Relaxed crystal structures

LiZn2InS4 (I-42m), relaxed in r2SCAN:
{"group": "I-42m", "cell": {"a": 5.5, "c": 11.098}, "sites": [["Zn", "4d", 0, 0.5, 0.25], ["In", "2a", 0, 0, 0], ["Li", "2b", 0, 0, 0.5], ["S", "8i", 0.244, 0.244, 0.3684]]}

Na2ScInS4 (R-3m), relaxed in r2SCAN:
{"group": "R-3m", "cell": {"a": 3.791, "c": 39.6}, "sites": [["In", "3a", 0, 0, 0], ["Sc", "3b", 0, 0, 0.5], ["Na", "6c", 0, 0, 0.2491], ["S", "6c", 0, 0, 0.1309], ["S", "6c", 0, 0, 0.3705]]}

NaY2InS4 (R-3m), relaxed in r2SCAN:
{"group": "R-3m", "cell": {"a": 3.98, "c": 42.339}, "sites": [["In", "3a", 0, 0, 0], ["Na", "3b", 0, 0, 0.5], ["Y", "6c", 0, 0, 0.2448], ["S", "6c", 0, 0, 0.1242], ["S", "6c", 0, 0, 0.3862]]}

InGa2AlS4 (P3m1), relaxed in r2SCAN:
{"group": "P3m1", "cell": {"a": 3.656, "c": 16.355}, "sites": [["Ga", "1b", "1/3", "2/3", 0.1738], ["Ga", "1b", "1/3", "2/3", 0.3234], ["S", "1c", "2/3", "1/3", 0.1109], ["S", "1c", "2/3", "1/3", 0.3874], ["S", "1b", "1/3", "2/3", 0.5986], ["Al", "1c", "2/3", "1/3", 0.6592], ["In", "1c", "2/3", "1/3", 0.8228], ["S", "1b", "1/3", "2/3", 0.9028]]}

InGaAl2S4 (I422), relaxed in r2SCAN:
{"group": "I422", "cell": {"a": 7.748, "c": 5.929}, "sites": [["In", "2a", 0, 0, 0], ["Ga", "2b", 0, 0, 0.5], ["Al", "4c", 0, 0.5, 0], ["S", "8j", 0.1564, 0.6564, 0.25]]}

KSc2InS4 (P2/m), relaxed in r2SCAN:
{"group": "P2/m", "cell": {"a": 6.571, "b": 3.788, "c": 7.649, "beta": 106.43}, "sites": [["In", "1a", 0, 0, 0], ["K", "1e", 0.5, 0.5, 0], ["Sc", "1f", 0, 0.5, 0.5], ["Sc", "1g", 0.5, 0, 0.5], ["S", "2m", 0.7709, 0, 0.307], ["S", "2n", 0.2686, 0.5, 0.307]]}

LiSc2InS4 (R-3m), relaxed in r2SCAN:
{"group": "R-3m", "cell": {"a": 3.72, "c": 40.537}, "sites": [["In", "3a", 0, 0, 0], ["Li", "3b", 0, 0, 0.5], ["Sc", "6c", 0, 0, 0.2412], ["S", "6c", 0, 0, 0.1277], ["S", "6c", 0, 0, 0.3898]]}

CuSc2InS4 (R3m), relaxed in r2SCAN:
{"group": "R3m", "cell": {"a": 3.741, "c": 40.5}, "sites": [["In", "3a", 0, 0, 0], ["Cu", "3a", 0, 0, 0.8218], ["Sc", "3a", 0, 0, 0.4295], ["Sc", "3a", 0, 0, 0.5773], ["S", "3a", 0, 0, 0.7289], ["S", "3a", 0, 0, 0.1342], ["S", "3a", 0, 0, 0.8775], ["S", "3a", 0, 0, 0.2813]]}

Na2InSbS4 (R-3m), relaxed in r2SCANh:
{"group": "R-3m", "cell": {"a": 3.879, "c": 40.107}, "sites": [["In", "3a", 0, 0, 0], ["Sb", "3b", 0, 0, 0.5], ["Na", "6c", 0, 0, 0.2516], ["S", "6c", 0, 0, 0.127], ["S", "6c", 0, 0, 0.3691]]}

Na2InIrS4 (R-3m), relaxed in r2SCANh:
{"group": "R-3m", "cell": {"a": 3.711, "c": 38.316}, "sites": [["In", "3a", 0, 0, 0], ["Ir", "3b", 0, 0, 0.5], ["Na", "6c", 0, 0, 0.2455], ["S", "6c", 0, 0, 0.1373], ["S", "6c", 0, 0, 0.3722]]}

Na2InRhS4 (R-3m), relaxed in r2SCANh:
{"group": "R-3m", "cell": {"a": 3.7, "c": 38.54}, "sites": [["In", "3a", 0, 0, 0], ["Rh", "3b", 0, 0, 0.5], ["Na", "6c", 0, 0, 0.2458], ["S", "6c", 0, 0, 0.1369], ["S", "6c", 0, 0, 0.3721]]}

Li2InIrS4 (R-3m), relaxed in r2SCANh:
{"group": "R-3m", "cell": {"a": 3.659, "c": 35.594}, "sites": [["In", "3a", 0, 0, 0], ["Ir", "3b", 0, 0, 0.5], ["Li", "6c", 0, 0, 0.2461], ["S", "6c", 0, 0, 0.1342], ["S", "6c", 0, 0, 0.3761]]}

Na2InIrS4 (R-3m), relaxed in r2SCANh:
{"group": "R-3m", "cell": {"a": 3.706, "c": 38.753}, "sites": [["In", "3a", 0, 0, 0], ["Ir", "3b", 0, 0, 0.5], ["Na", "6c", 0, 0, 0.4203], ["S", "6c", 0, 0, 0.1375], ["S", "6c", 0, 0, 0.2948]]}

Na2InIrS4 (R-3m), relaxed in r2SCAN:
{"group": "R-3m", "cell": {"a": 3.723, "c": 38.308}, "sites": [["In", "3a", 0, 0, 0], ["Ir", "3b", 0, 0, 0.5], ["Na", "6c", 0, 0, 0.2454], ["S", "6c", 0, 0, 0.1374], ["S", "6c", 0, 0, 0.3724]]}

Na2InIrS4 (P2/c), relaxed in r2SCAN:
{"group": "P2/c", "cell": {"a": 6.817, "b": 7.471, "c": 6.449, "beta": 108.79}, "sites": [["Ir", "2e", 0, 0.1183, 0.25], ["In", "2e", 0, 0.6222, 0.25], ["Na", "2f", 0.5, 0.3732, 0.25], ["Na", "2f", 0.5, 0.8819, 0.25], ["S", "4g", 0.1922, 0.1099, 0.9948], ["S", "4g", 0.2131, 0.6482, 0.9708]]}

Na2InIrS4 (P2/m), relaxed in r2SCAN:
{"group": "P2/m", "cell": {"a": 6.463, "b": 3.725, "c": 6.775, "beta": 108.12}, "sites": [["Ir", "1a", 0, 0, 0], ["In", "1e", 0.5, 0.5, 0], ["Na", "1f", 0, 0.5, 0.5], ["Na", "1g", 0.5, 0, 0.5], ["S", "2m", 0.7608, 0, 0.2134], ["S", "2n", 0.2087, 0.5, 0.1928]]}

Na2InIrS4 (P4122), relaxed in r2SCAN:
{"group": "P4_122", "cell": {"a": 7.56, "c": 10.712}, "sites": [["Ir", "4a", 0, 0.2409, 0], ["In", "4b", 0.5, 0.2443, 0], ["Na", "4a", 0, 0.7483, 0], ["Na", "4b", 0.5, 0.7497, 0], ["S", "8d", 0.9764, 0.2312, 0.2253], ["S", "8d", 0.5358, 0.2293, 0.2479]]}
